Relaxed point defects in Sm4Pd2ZnCdO12 (P-1)

Each is one defect in a periodic cell, named by the atoms that it adds and removes. Nearby atoms may have rearranged, and its site needn't be the most stable one. Unless it was free, the lattice is the bulk crystal's, which may come from another functional.

Sm in place of one O atom (Cd4O47Pd8Sm17Zn4, charge +2, atomic moments summing to 1 μB), loosely relaxed in r2SCAN:
80
Lattice="-10.8663 -0.0115 0.0093 -5.432 -5.8143 -7.8065 5.44 -5.8477 7.8196" pbc="T T T"
O -6.114 -6.06 -5.907
O -11.382 -5.913 -5.892
Sm -8.237 -5.311 -5.865
Sm -13.649 -5.345 -5.798
O -9.058 -6.961 -4.425
O -3.756 -6.857 -4.425
O -9.794 -4.027 -4.293
O -4.344 -3.874 -4.258
Zn -5.423 -5.756 -4.015
Zn -10.81 -5.877 -3.903
O -11.882 -7.603 -3.648
O -6.449 -7.626 -3.602
O -12.59 -4.614 -3.547
O -7.17 -4.465 -3.488
Sm -2.818 -6.243 -2.217
O -3.429 -8.461 -2.15
O -8.749 -8.398 -2.149
Sm -7.905 -6.244 -2.067
O -4.955 -5.524 -2.124
Sm -5.486 -3.349 -2.098
O -3.316 -2.585 -2.065
O -9.012 -2.463 -2.08
Sm -10.955 -9.086 -2.049
Sm -5.564 -9.125 -2.043
O -10.223 -5.681 -1.984
Sm -11.143 -3.619 -1.966
O -0.83 -1.564 -0.833
O -1.047 -7.492 -0.675
O -6.428 -7.602 -0.563
O -1.78 -4.865 -0.561
O -6.277 -1.771 -0.453
O -7.002 -10.604 -0.36
O -1.558 -10.549 -0.366
O -7.337 -4.94 -0.308
Cd -8.216 -8.807 -0.085
Cd -2.747 -8.656 -0.066
Pd -0.099 -5.884 -0.134
Cd -2.761 -2.958 -0.002
Cd -8.136 -2.923 -0.012
Pd -10.782 -11.615 0.08
Pd -5.626 -5.936 0.172
O -9.437 -7.051 0.339
O -4.423 -10.002 0.43
O -10.115 -4.083 0.368
O -3.712 -1.01 0.402
O -9.188 -1.081 0.563
O -9.882 -10.01 0.743
O -3.99 -6.965 0.708
O -4.623 -4.315 0.915
Sm -8.751 -5.405 1.695
O -0.488 -6.073 1.846
Sm -5.306 -8.537 1.922
O -7.541 -8.881 2.015
Sm 0.093 -8.346 2.031
Sm -2.648 -5.492 1.953
O -2 -3.239 1.983
Sm 0.155 -2.407 2.03
Sm -5.259 -2.311 1.956
O -2.132 -8.891 2.061
O -7.231 -3.613 2.106
Sm -5.733 -5.391 2.964
O 1.747 -6.965 3.412
O 1.046 -4.095 3.401
O -3.856 -6.896 3.487
O -4.37 -3.862 3.583
Pd -8.1 -3.013 3.838
Pd -2.667 -2.878 3.832
Pd -8.114 -8.671 3.88
Pd -2.786 -8.655 3.908
Zn 0.049 -5.812 3.89
O -6.385 -7.594 4.06
O -1.083 -7.566 4.276
O -1.704 -4.625 4.301
O -6.973 -4.759 4.625
Zn -5.023 -6.923 5.261
Sm -2.293 -6.213 5.88
Sm 2.742 -6.158 5.938
O 0.495 -5.614 5.86
O -4.467 -5.36 6.139
Pd 0.053 -5.849 7.811

Sm in place of one O atom (Cd4O47Pd8Sm17Zn4, charge +4, atomic moments summing to 0.9 μB), loosely relaxed in r2SCAN:
80
Lattice="-10.8663 -0.0115 0.0093 -5.432 -5.8143 -7.8065 5.44 -5.8477 7.8196" pbc="T T T"
Pd -10.768 -5.856 -7.715
O -5.988 -5.7 -5.875
O -11.316 -6.104 -5.788
Sm -13.471 -5.365 -5.79
Sm -8.343 -5.447 -5.671
O -4.32 -3.921 -4.51
O -3.647 -6.976 -4.373
O -9.147 -7.136 -4.244
O -9.829 -4.119 -4.112
Zn -5.301 -5.592 -3.899
Zn -10.865 -5.95 -3.759
Pd -8.229 -2.961 -3.77
O -6.455 -7.627 -3.651
O -11.955 -7.754 -3.503
O -12.52 -4.78 -3.428
O -7.126 -4.631 -3.412
O -3.755 -2.22 -2.298
Sm -5.635 -9.211 -2.051
O -3.48 -8.514 -2.146
Sm -7.93 -6.316 -2.071
Sm -10.788 -9.168 -2.044
O -8.57 -8.597 -2.015
Sm -2.621 -6.338 -2.004
O -4.81 -5.549 -1.957
Sm -10.972 -3.462 -1.946
O -8.818 -2.673 -1.916
O -10.146 -5.735 -1.782
Sm -5.691 -3.399 -1.773
O -6.31 -7.527 -0.596
O -1.56 -4.845 -0.568
O -0.895 -7.666 -0.526
O -1.402 -10.395 -0.409
O -6.352 -1.714 -0.38
O -6.951 -10.632 -0.346
O -7.145 -4.919 -0.334
O -0.856 -1.731 -0.328
Cd -2.832 -8.808 -0.116
Cd -2.722 -3.029 -0.094
Pd -10.762 -11.606 0.01
Pd -5.39 -5.88 -0.045
Pd -0.023 -5.994 0.063
Cd -8.241 -2.949 0.105
Cd -8.025 -8.639 0.16
O -9.745 -9.966 0.277
O -3.726 -6.862 0.311
O -4.529 -4.139 0.475
O -3.648 -1.088 0.497
O -9.147 -0.972 0.487
O -4.387 -10.093 0.688
O -10.041 -4.242 0.739
O -9.389 -7.048 0.976
Sm -0.202 -8.783 1.652
O -0.843 -6.387 1.928
O -5.784 -6.164 1.93
Sm -7.934 -5.443 1.865
O -1.95 -3.347 2.026
Sm -5.279 -2.511 2.027
Sm 0.17 -2.041 1.98
O -2.399 -9.006 2.113
Sm -5.144 -8.453 2.079
Sm -3.13 -5.55 2.053
O -7.427 -3.253 2.068
O -7.285 -9.029 2.173
Zn -0.452 -4.56 2.276
O 1.022 -4.156 3.487
O -3.799 -7.123 3.598
O -4.351 -4.117 3.561
Pd 2.716 -8.709 3.919
Pd -2.64 -3.022 3.891
Pd 2.683 -3.002 3.866
Zn -5.5 -5.976 4.016
Sm 0.445 -6.433 4.152
O -7.318 -4.851 4.269
O -1.614 -4.772 4.301
O -1.201 -7.709 4.525
O -6.571 -7.618 4.548
O -4.857 -5.658 5.895
Sm -2.629 -6.246 5.981
O 0.789 -5.502 6.081
Sm 3.089 -6.234 6.16

Sm in place of one Cd atom (Cd3O48Pd8Sm17Zn4, charge +1), loosely relaxed in r2SCAN:
80
Lattice="-10.8663 -0.0115 0.0093 -5.432 -5.8143 -7.8065 5.44 -5.8477 7.8196" pbc="T T T"
Pd -5.43 -5.813 -7.796
O -11.461 -6.069 -5.896
O -6.05 -6.057 -5.877
Sm -8.269 -5.409 -5.843
Sm -13.675 -5.483 -5.737
O -9.156 -7.008 -4.363
O -3.741 -7.036 -4.331
O -9.786 -4.058 -4.275
O -4.342 -4.044 -4.294
Zn -10.863 -5.831 -3.894
Zn -5.429 -5.825 -3.899
Pd -13.564 -2.927 -3.882
Pd -8.154 -2.914 -3.887
O -11.94 -7.603 -3.513
O -6.519 -7.605 -3.508
O -7.119 -4.613 -3.468
O -12.569 -4.654 -3.428
Sm -5.483 -9.169 -2.06
O -3.329 -8.477 -2.059
O -8.857 -8.446 -2.08
Sm -8.051 -6.179 -2.052
O -3.367 -2.648 -2.06
Sm -11.049 -9.193 -2.019
Sm -2.591 -6.239 -1.956
Sm -10.993 -3.359 -1.97
Sm -5.538 -3.354 -1.983
O -8.82 -2.657 -2.048
O -10.264 -5.593 -1.891
O -4.81 -5.592 -1.923
O -7.04 -10.633 -0.481
O -1.625 -10.626 -0.461
O -6.338 -7.534 -0.542
O -0.908 -7.537 -0.506
O -7.07 -4.81 -0.482
O -6.348 -1.708 -0.53
O -0.904 -1.697 -0.509
O -1.633 -4.801 -0.435
Sm -8.142 -8.753 0.014
Cd -2.71 -8.749 0.011
Pd -5.429 -5.838 -0.004
Pd -0.003 -5.83 0.029
Cd -8.148 -2.925 0.01
Cd -2.713 -2.918 0.004
O -3.792 -1.033 0.439
O -4.512 -9.96 0.528
O -9.251 -6.88 0.52
O -3.793 -6.871 0.479
O -4.522 -4.139 0.517
O -9.224 -1.038 0.499
O -9.948 -9.974 0.57
O -9.945 -4.141 0.551
O -6.053 -6.108 1.917
O -0.615 -6.083 1.95
Sm -5.238 -8.316 2.049
Sm -8.259 -5.406 2.02
Sm -2.831 -5.413 1.995
Sm -5.301 -2.489 1.988
Sm 0.112 -2.482 1.991
O -7.43 -9.062 2.109
O -2.092 -9.02 2.08
Sm 0.06 -8.328 2.081
O -7.473 -3.19 2.066
O -2.061 -3.191 2.068
O -3.709 -7.028 3.49
O 1.724 -7.044 3.466
O -4.375 -4.055 3.505
O 1.069 -4.039 3.52
Zn -5.427 -5.849 3.921
Zn 0.005 -5.841 3.914
Pd -8.14 -2.932 3.905
Pd -2.73 -2.92 3.9
O -6.479 -7.641 4.331
O -1.057 -7.644 4.31
O -7.146 -4.667 4.347
O -1.712 -4.638 4.365
Sm -2.593 -6.288 5.818
Sm 2.842 -6.274 5.833
O -4.799 -5.587 5.918
O 0.625 -5.6 5.88
Pd 0.015 -5.854 7.801

Sm in place of one Zn atom (Cd4O48Pd8Sm17Zn3, charge +1), loosely relaxed in r2SCAN:
80
Lattice="-10.8663 -0.0115 0.0093 -5.432 -5.8143 -7.8065 5.44 -5.8477 7.8196" pbc="T T T"
O -6.179 -6.153 -6.017
O -11.395 -6.057 -5.873
Sm -13.581 -5.416 -5.928
Sm -8.385 -5.395 -5.863
O -3.639 -7.082 -4.469
O -4.29 -3.964 -4.4
O -9.145 -7.02 -4.325
O -9.813 -4.027 -4.295
Pd -8.172 -8.767 -3.858
Zn -10.865 -5.832 -3.893
Sm -5.432 -5.827 -3.9
O -11.917 -7.636 -3.493
O -12.583 -4.645 -3.462
O -6.571 -7.691 -3.398
O -7.226 -4.572 -3.33
O -3.395 -8.432 -2.081
O -3.369 -2.644 -2.09
Sm -11.008 -9.219 -1.977
O -8.848 -8.487 -2.026
Sm -11.006 -3.345 -2.027
O -8.847 -2.623 -2.047
Sm -5.541 -9.214 -1.938
Sm -2.477 -6.259 -1.931
Sm -8.149 -6.25 -1.861
O -10.334 -5.607 -1.913
Sm -5.542 -3.246 -1.883
O -4.684 -5.499 -1.782
O -0.929 -1.725 -0.571
O -1.656 -10.626 -0.494
O -6.317 -7.526 -0.485
O -0.901 -7.548 -0.474
O -6.376 -1.689 -0.463
O -7.092 -10.661 -0.396
O -7.034 -4.796 -0.43
O -1.63 -4.787 -0.406
Cd -8.144 -8.756 0.016
Cd -2.711 -8.751 0.012
Pd 0.001 -5.83 0.016
Cd -8.149 -2.925 0.008
Cd -2.714 -2.918 0.006
Pd -5.394 -5.82 0.06
O -9.197 -6.85 0.427
O -9.263 -1.054 0.447
O -3.801 -1.051 0.419
O -9.97 -9.986 0.518
O -4.52 -9.952 0.497
O -3.764 -6.872 0.512
O -9.92 -4.16 0.485
O -4.503 -4.11 0.575
O -0.591 -6.054 1.944
Sm 0.114 -2.59 1.896
Sm -5.281 -8.293 2.007
Sm 0.119 -8.287 1.961
O -6.033 -6.084 1.955
Sm -8.229 -5.435 1.999
Sm -2.822 -5.412 2.02
Sm -5.292 -2.504 2.045
O -2.027 -9.069 2.105
O -7.44 -9.026 2.057
O -7.451 -3.226 2.065
O -2.059 -3.195 2.1
O 1.726 -7.03 3.433
O -3.706 -7.027 3.467
O -4.376 -4.063 3.534
O 1.083 -4.054 3.479
Pd -8.115 -8.746 3.889
Pd -2.731 -8.743 3.941
Zn -5.427 -5.849 3.919
Zn 0.005 -5.844 3.915
Pd -8.126 -2.955 3.898
O -6.48 -7.634 4.303
O -1.073 -7.634 4.351
O -7.15 -4.67 4.369
O -1.715 -4.658 4.396
Sm -2.628 -6.263 5.84
Sm 2.833 -6.274 5.808
O -4.822 -5.612 5.883
O 0.601 -5.634 5.886
Pd 0.01 -5.855 7.814
Pd 5.404 -5.866 7.768

Sm in place of one Pd atom (Cd4O48Pd7Sm17Zn4, charge -1), loosely relaxed in r2SCAN:
80
Lattice="-10.8663 -0.0115 0.0093 -5.432 -5.8143 -7.8065 5.44 -5.8477 7.8196" pbc="T T T"
O -11.401 -6.032 -5.856
O -6.255 -6.177 -5.681
Sm -13.641 -5.443 -5.681
Sm -8.382 -5.433 -5.701
O -9.206 -7.055 -4.291
O -9.815 -4.025 -4.286
O -3.745 -6.995 -4.206
O -4.401 -4.029 -4.203
Zn -5.539 -5.827 -3.872
Zn -10.882 -5.853 -3.841
O -11.976 -7.572 -3.53
O -6.522 -7.667 -3.358
O -12.61 -4.655 -3.413
O -7.221 -4.624 -3.329
Sm -11.002 -9.147 -2.142
O -3.399 -8.483 -2.055
Sm -11.011 -3.37 -2.052
O -8.861 -2.552 -2.079
O -3.463 -2.61 -2.102
O -8.802 -8.512 -2.031
Sm -5.564 -3.374 -1.973
Sm -5.543 -9.195 -1.898
Sm -8.044 -6.296 -1.876
Sm -2.679 -6.274 -1.943
O -10.244 -5.591 -1.903
O -4.903 -5.619 -1.924
O -1.662 -10.455 -0.809
O -1.084 -1.752 -0.833
O -7.084 -10.674 -0.452
O -0.873 -7.551 -0.541
O -6.308 -1.747 -0.46
O -6.343 -7.568 -0.398
O -1.678 -4.845 -0.414
O -7.111 -4.827 -0.348
Cd -2.672 -8.766 0.038
Pd -10.862 -5.842 0.014
Pd -5.429 -5.837 0.009
Cd -8.188 -2.908 -0.019
Cd -2.706 -2.887 -0.038
Pd -5.433 -0.006 0.005
Sm -0.001 -0.001 -0.001
Cd -8.152 -8.784 0.057
O -9.18 -6.827 0.431
O -3.746 -6.845 0.366
O -4.515 -4.105 0.417
O -4.551 -9.926 0.481
O -3.776 -1.001 0.477
O -9.986 -4.121 0.562
O -9.778 -9.919 0.844
O -9.199 -1.218 0.826
O -5.956 -6.053 1.942
O -0.615 -6.082 1.922
Sm -2.814 -5.377 1.893
Sm -5.316 -2.479 1.919
Sm -5.295 -8.298 1.993
Sm -8.18 -5.399 1.962
O -7.397 -9.064 2.121
O -1.998 -9.12 2.098
Sm 0.151 -8.304 2.066
O -7.461 -3.19 2.075
O -2.054 -3.162 2.051
Sm 0.146 -2.528 2.165
O -3.639 -7.048 3.348
O 1.75 -7.018 3.431
O -4.335 -4.007 3.376
O 1.119 -4.104 3.552
Pd -2.71 -8.76 3.92
Pd 2.723 -8.755 3.914
Zn -5.318 -5.844 3.891
Zn 0.021 -5.821 3.861
Pd -2.714 -2.93 3.913
Pd 2.72 -2.924 3.909
O -6.458 -7.645 4.218
O -7.111 -4.677 4.225
O -1.045 -7.647 4.306
O -1.652 -4.618 4.313
Sm -2.479 -6.238 5.724
Sm 2.781 -6.23 5.695
O -4.605 -5.496 5.702
O 0.542 -5.642 5.878

Cd in place of one O atom (Cd5O47Pd8Sm16Zn4, charge +2), loosely relaxed in r2SCAN:
80
Lattice="-10.8663 -0.0115 0.0093 -5.432 -5.8143 -7.8065 5.44 -5.8477 7.8196" pbc="T T T"
O -6.126 -6.062 -5.893
O -11.394 -5.956 -5.89
Sm -8.31 -5.386 -5.782
Sm -13.656 -5.415 -5.726
O -9.15 -7.021 -4.384
O -3.737 -7.015 -4.309
O -9.816 -4.025 -4.311
O -4.367 -3.969 -4.218
Zn -5.522 -5.761 -3.952
Zn -10.861 -5.873 -3.882
O -11.946 -7.615 -3.617
O -6.514 -7.604 -3.503
O -12.63 -4.664 -3.466
O -7.197 -4.526 -3.356
Sm -10.962 -9.15 -2.137
O -3.354 -8.536 -2.087
O -8.77 -8.449 -2.103
O -3.32 -2.589 -2.068
O -9.031 -2.412 -2.134
Sm -5.548 -9.108 -1.978
Sm -2.828 -6.271 -2.008
O -10.222 -5.648 -1.964
O -5.007 -5.625 -2.036
Sm -11.124 -3.552 -1.973
Sm -5.458 -3.374 -1.984
Sm -7.959 -6.267 -1.925
O -0.859 -1.566 -0.809
O -1.466 -10.543 -0.621
O -0.911 -7.559 -0.615
O -1.72 -4.84 -0.502
O -6.314 -1.709 -0.482
O -6.961 -10.549 -0.411
O -6.346 -7.618 -0.326
O -7.268 -4.918 -0.199
Pd -10.921 -5.887 -0.084
Cd -8.194 -2.893 -0.097
Pd -5.364 -11.633 0.011
Cd -8.237 -8.822 -0.024
Cd -2.627 -8.749 0.001
Cd -2.631 -2.84 -0.017
Pd -10.792 -11.638 0.056
Pd -5.509 -5.854 0.168
O -9.314 -6.95 0.367
O -3.777 -6.843 0.398
O -10.09 -4.084 0.404
O -3.725 -0.993 0.415
O -4.396 -9.982 0.494
O -4.545 -4.091 0.481
O -9.247 -1.091 0.631
O -9.866 -10.058 0.779
Sm -8.652 -5.353 1.805
Sm -5.323 -8.435 1.886
O -0.537 -6.074 1.876
Sm -2.726 -5.404 1.882
Sm -5.293 -2.361 1.899
Sm 0.135 -8.341 2.049
O -7.456 -3.276 2.023
O -2.015 -3.184 2.014
Sm 0.136 -2.42 2.033
O -7.512 -9.001 2.059
O -2.032 -9.037 2.1
Cd -5.842 -5.414 2.738
O -3.79 -7.016 3.307
O 1.728 -7.001 3.427
O -4.371 -3.954 3.438
O 1.048 -4.04 3.464
Pd -8.138 -8.738 3.898
Pd -2.756 -8.711 3.907
Zn 0.008 -5.817 3.885
Pd -8.144 -2.941 3.855
Pd -2.696 -2.899 3.859
O -6.443 -7.627 4.119
O -1.063 -7.617 4.32
O -7.145 -4.641 4.3
O -1.67 -4.609 4.328
Zn -4.928 -6.813 4.933
Sm 2.784 -6.172 5.79
Sm -2.264 -6.198 5.877
O 0.548 -5.586 5.864
O -4.489 -5.43 6.103

Cd in place of one O atom (Cd5O47Pd8Sm16Zn4, charge +4), loosely relaxed in r2SCAN:
80
Lattice="-10.8663 -0.0115 0.0093 -5.432 -5.8143 -7.8065 5.44 -5.8477 7.8196" pbc="T T T"
O -6.031 -6.021 -5.891
O -11.419 -5.902 -5.88
Sm -13.677 -5.363 -5.802
Sm -8.214 -5.355 -5.848
O -9.105 -6.969 -4.387
O -3.696 -7.024 -4.383
O -9.776 -4.057 -4.347
O -4.373 -4.033 -4.229
Zn -5.459 -5.819 -3.95
Pd -8.132 -8.699 -3.938
Zn -10.811 -5.799 -3.93
O -11.948 -7.632 -3.636
O -6.47 -7.597 -3.583
O -12.581 -4.625 -3.497
O -7.163 -4.541 -3.497
Sm -10.958 -9.16 -2.09
Sm -5.552 -9.128 -2.065
O -3.365 -8.475 -2.125
O -8.783 -8.42 -2.106
Sm -2.57 -6.296 -2.133
Sm -5.565 -3.292 -2.088
O -9.059 -2.465 -2.127
Sm -8.042 -6.214 -2.031
O -10.319 -5.637 -1.983
O -4.829 -5.584 -2.013
O -3.327 -2.67 -2.014
Sm -11.168 -3.516 -1.878
O -6.381 -7.478 -0.617
O -0.913 -7.55 -0.593
O -6.943 -4.681 -0.649
O -0.887 -1.624 -0.628
O -1.539 -10.578 -0.489
O -6.941 -10.497 -0.384
O -1.765 -4.913 -0.43
O -6.298 -1.716 -0.436
Pd -10.896 -5.882 -0.078
Pd -5.386 -5.837 -0.129
Cd -8.174 -2.957 -0.052
Pd -5.362 -11.625 0.02
Cd -8.177 -8.721 -0.046
Cd -2.687 -8.702 -0.04
Cd -2.768 -2.952 0.046
Pd -10.788 -11.632 0.052
O -9.188 -6.804 0.279
O -10.06 -4.1 0.418
O -3.745 -1.023 0.432
O -4.393 -9.978 0.488
O -9.144 -1.033 0.489
O -3.981 -6.954 0.645
O -9.848 -9.996 0.652
O -4.547 -4.328 0.875
O -0.395 -6.091 1.903
Sm -5.335 -8.543 1.957
Sm 0.121 -8.403 2.012
Sm -2.607 -5.503 1.995
Sm -8.774 -5.417 1.99
O -7.39 -3.464 2.027
O -2.024 -3.244 2.036
Sm 0.098 -2.404 1.971
Sm -5.303 -2.283 1.958
O -7.574 -8.919 2.057
O -2.067 -8.936 2.07
Cd -5.781 -5.273 2.749
O -3.862 -7.04 3.31
O 1.621 -7.085 3.491
O 0.989 -4.023 3.49
O -4.419 -3.845 3.575
Pd -8.152 -2.975 3.834
Pd -2.782 -8.71 3.895
Pd 2.695 -8.749 3.92
Zn -0.053 -5.881 3.999
O -6.521 -7.613 4.179
O -1.166 -7.564 4.345
O -7.204 -4.69 4.327
O -1.749 -4.662 4.334
Zn -4.949 -6.841 4.9
Sm 2.797 -6.237 5.886
O 0.579 -5.602 5.892
Sm -2.36 -6.197 6.018
O -4.587 -5.452 6.062

Cd in place of one O atom (Cd5O47Pd8Sm16Zn4, charge +3, atomic moments summing to 0.8 μB), loosely relaxed in r2SCAN:
80
Lattice="-10.8663 -0.0115 0.0093 -5.432 -5.8143 -7.8065 5.44 -5.8477 7.8196" pbc="T T T"
O -6.122 -6.066 -5.896
O -11.386 -5.95 -5.89
Sm -8.291 -5.387 -5.794
Sm -13.655 -5.418 -5.738
O -9.143 -7.007 -4.38
O -3.738 -7.011 -4.307
O -9.81 -4.029 -4.306
O -4.368 -4.004 -4.183
Zn -5.52 -5.764 -3.955
Zn -10.858 -5.868 -3.896
O -11.956 -7.61 -3.619
O -6.507 -7.582 -3.503
O -12.612 -4.652 -3.47
O -7.183 -4.517 -3.354
Sm -10.961 -9.151 -2.132
O -8.765 -8.451 -2.106
O -3.357 -8.532 -2.096
O -3.322 -2.585 -2.066
O -9.035 -2.413 -2.13
Sm -5.549 -9.109 -1.992
Sm -2.729 -6.292 -2.031
O -10.249 -5.656 -1.965
O -4.973 -5.622 -1.992
Sm -11.123 -3.553 -1.969
Sm -5.471 -3.33 -1.978
Sm -8 -6.263 -1.946
O -0.858 -1.562 -0.826
O -0.949 -7.53 -0.652
O -1.468 -10.54 -0.606
O -1.721 -4.839 -0.492
O -6.321 -1.706 -0.472
O -6.965 -10.545 -0.399
O -6.355 -7.601 -0.357
O -7.24 -4.915 -0.244
Pd -10.925 -5.888 -0.082
Cd -8.19 -2.904 -0.086
Pd -5.369 -11.633 0.008
Cd -8.238 -8.818 -0.025
Cd -2.635 -8.748 -0.003
Cd -2.635 -2.846 -0.019
Pd -10.79 -11.635 0.057
Pd -5.488 -5.857 0.071
O -9.325 -6.96 0.36
O -3.806 -6.858 0.436
O -10.079 -4.097 0.414
O -3.726 -0.993 0.404
O -4.395 -9.988 0.486
O -4.549 -4.12 0.511
O -9.241 -1.096 0.625
O -9.869 -10.055 0.785
Sm -8.68 -5.368 1.81
Sm -5.315 -8.47 1.896
O -0.518 -6.084 1.879
Sm -2.702 -5.405 1.902
Sm -5.28 -2.362 1.904
O -7.423 -3.331 2.029
O -2.015 -3.179 2.011
Sm 0.138 -2.418 2.03
O -7.518 -9.002 2.058
O -2.043 -9.025 2.098
Sm 0.131 -8.361 2.07
Cd -5.816 -5.389 2.775
O -3.814 -7.004 3.314
O 1.715 -7.016 3.429
O -4.359 -3.941 3.449
O 1.046 -4.049 3.461
Pd -8.147 -2.952 3.848
Pd -8.138 -8.738 3.904
Pd -2.76 -8.706 3.908
Zn 0 -5.819 3.895
Pd -2.688 -2.889 3.855
O -6.455 -7.59 4.069
O -1.073 -7.61 4.323
O -7.153 -4.639 4.312
O -1.674 -4.608 4.318
Zn -4.951 -6.825 4.958
Sm 2.769 -6.163 5.804
Sm -2.282 -6.189 5.886
O 0.533 -5.588 5.866
O -4.493 -5.42 6.105

Cd in place of one O atom (Cd5O47Pd8Sm16Zn4, charge +1, atomic moments summing to 1 μB), loosely relaxed in r2SCAN:
80
Lattice="-10.8663 -0.0115 0.0093 -5.432 -5.8143 -7.8065 5.44 -5.8477 7.8196" pbc="T T T"
O -6.163 -6.078 -5.924
O -11.381 -5.975 -5.893
Sm -8.324 -5.381 -5.767
Sm -13.646 -5.4 -5.697
O -9.159 -7.033 -4.388
O -3.738 -7.017 -4.312
O -9.827 -4.014 -4.299
O -4.412 -4.032 -4.21
Zn -5.523 -5.75 -3.965
Zn -10.86 -5.924 -3.86
O -11.91 -7.686 -3.65
O -6.519 -7.593 -3.506
O -12.543 -4.833 -3.459
O -7.218 -4.553 -3.366
Sm -10.961 -9.169 -2.14
O -3.344 -8.543 -2.084
O -8.768 -8.447 -2.101
O -3.33 -2.592 -2.062
O -9.027 -2.419 -2.131
Sm -5.539 -9.09 -1.973
Sm -2.814 -6.279 -2.024
O -5.007 -5.655 -2.024
Sm -11.139 -3.579 -2.037
Sm -5.45 -3.407 -1.98
Sm -7.935 -6.268 -1.917
O -10.166 -5.634 -1.94
O -0.838 -1.565 -0.85
O -1.467 -10.552 -0.655
O -0.938 -7.52 -0.692
O -1.719 -4.828 -0.523
O -6.309 -1.715 -0.48
O -6.962 -10.545 -0.405
O -6.364 -7.612 -0.322
O -7.24 -4.886 -0.227
Pd -10.926 -5.879 -0.087
Cd -8.213 -2.887 -0.099
Pd -5.364 -11.634 0.013
Cd -8.253 -8.825 -0.016
Cd -2.599 -8.752 0.009
Cd -2.603 -2.822 -0.023
Pd -10.792 -11.63 0.051
Pd -5.506 -5.853 0.164
O -9.328 -6.951 0.397
O -3.802 -6.879 0.436
O -10.099 -4.083 0.427
O -3.726 -0.995 0.423
O -4.391 -9.98 0.501
O -4.523 -4.101 0.468
O -9.243 -1.072 0.641
O -9.894 -10.041 0.796
O -0.605 -6.082 1.846
Sm -8.672 -5.323 1.817
Sm -5.317 -8.431 1.895
Sm -2.77 -5.391 1.881
Sm -5.298 -2.395 1.897
O -7.475 -3.261 2.012
O -2.013 -3.18 2.014
Sm 0.136 -2.402 2.026
O -7.503 -8.997 2.06
O -2.012 -9.045 2.103
Sm 0.162 -8.325 2.121
Cd -5.839 -5.463 2.778
O -3.752 -7.003 3.337
O 1.642 -6.843 3.436
O -4.352 -3.975 3.429
O 1.021 -3.985 3.468
Pd -8.149 -2.941 3.848
Pd -8.128 -8.734 3.907
Pd -2.749 -8.712 3.908
Zn -0.018 -5.771 3.863
Pd -2.694 -2.899 3.859
O -6.419 -7.529 4.091
O -1.055 -7.633 4.325
O -7.153 -4.629 4.291
O -1.664 -4.598 4.338
Zn -4.914 -6.819 4.98
Sm 2.757 -6.181 5.736
Sm -2.24 -6.209 5.876
O 0.531 -5.566 5.871
O -4.444 -5.412 6.12

Cd in place of one Sm atom (Cd5O48Pd8Sm15Zn4, charge -1), relaxed in r2SCAN:
80
Lattice="-10.8663 -0.0115 0.0093 -5.432 -5.8143 -7.8065 5.44 -5.8477 7.8196" pbc="T T T"
O -11.399 -6.068 -5.894
O -6.068 -6.015 -5.888
Sm -8.294 -5.406 -5.796
Cd -13.553 -5.567 -5.745
O -9.15 -7.03 -4.309
O -3.728 -7.015 -4.346
O -9.797 -4.036 -4.284
O -4.451 -3.972 -4.201
Zn -10.903 -5.807 -3.893
Zn -5.397 -5.778 -3.947
Pd -2.728 -2.947 -3.888
O -11.929 -7.611 -3.507
O -6.495 -7.604 -3.514
O -7.164 -4.634 -3.422
O -12.552 -4.612 -3.321
O -3.369 -8.473 -2.059
O -3.41 -2.605 -2.056
Sm -10.974 -9.179 -1.97
Sm -5.552 -9.168 -2.022
O -8.773 -8.53 -2.04
Sm -2.62 -6.246 -1.971
Sm -10.96 -3.362 -1.957
Sm -5.58 -3.36 -1.995
O -8.807 -2.621 -2.044
Sm -8.027 -6.295 -1.938
O -10.243 -5.595 -1.91
O -4.843 -5.602 -1.891
O -6.937 -10.567 -0.613
O -0.969 -7.483 -0.563
O -6.35 -1.668 -0.567
O -6.377 -7.563 -0.482
O -1.708 -10.685 -0.449
O -7.097 -4.799 -0.421
O -1.661 -4.822 -0.399
O -0.841 -1.748 -0.436
Pd -0.01 -11.623 0.007
Cd -2.7 -8.757 0.016
Pd -5.454 -5.852 0.031
Pd -10.858 -5.847 0.006
Cd -2.72 -2.917 -0.013
Cd -8.138 -2.845 0.032
Cd -8.162 -8.885 0.08
O -10.175 -9.793 0.314
O -9.199 -6.893 0.42
O -3.822 -6.894 0.498
O -9.935 -4.123 0.515
O -4.521 -4.147 0.543
O -3.813 -1.079 0.52
O -9.189 -0.91 0.474
O -4.475 -9.973 0.573
O -6.083 -6.121 1.947
O -0.578 -6.108 1.925
Sm -5.343 -8.356 2.025
Sm 0.144 -8.338 2.019
Sm -8.286 -5.41 1.951
Sm -2.796 -5.427 1.977
Sm -5.285 -2.486 2.028
Sm 0.129 -2.425 1.97
O -7.494 -9.21 2.123
O -2.033 -9.028 2.091
O -7.463 -3.199 2.068
O -2.037 -3.183 2.057
O 1.743 -7.05 3.421
O -3.724 -7.036 3.456
O -4.339 -4.073 3.509
O 1.076 -4.038 3.472
Pd -2.712 -8.752 3.928
Zn 0.032 -5.851 3.915
Zn -5.431 -5.845 3.894
Pd -8.144 -2.927 3.906
Pd -2.698 -2.937 3.907
O -6.488 -7.683 4.319
O -1.078 -7.609 4.328
O -1.692 -4.671 4.311
O -7.128 -4.652 4.356
Sm 2.866 -6.268 5.787
Sm -2.607 -6.233 5.83
O -4.854 -5.627 5.883
O 0.686 -5.582 5.871
Pd 0.043 -5.842 7.802
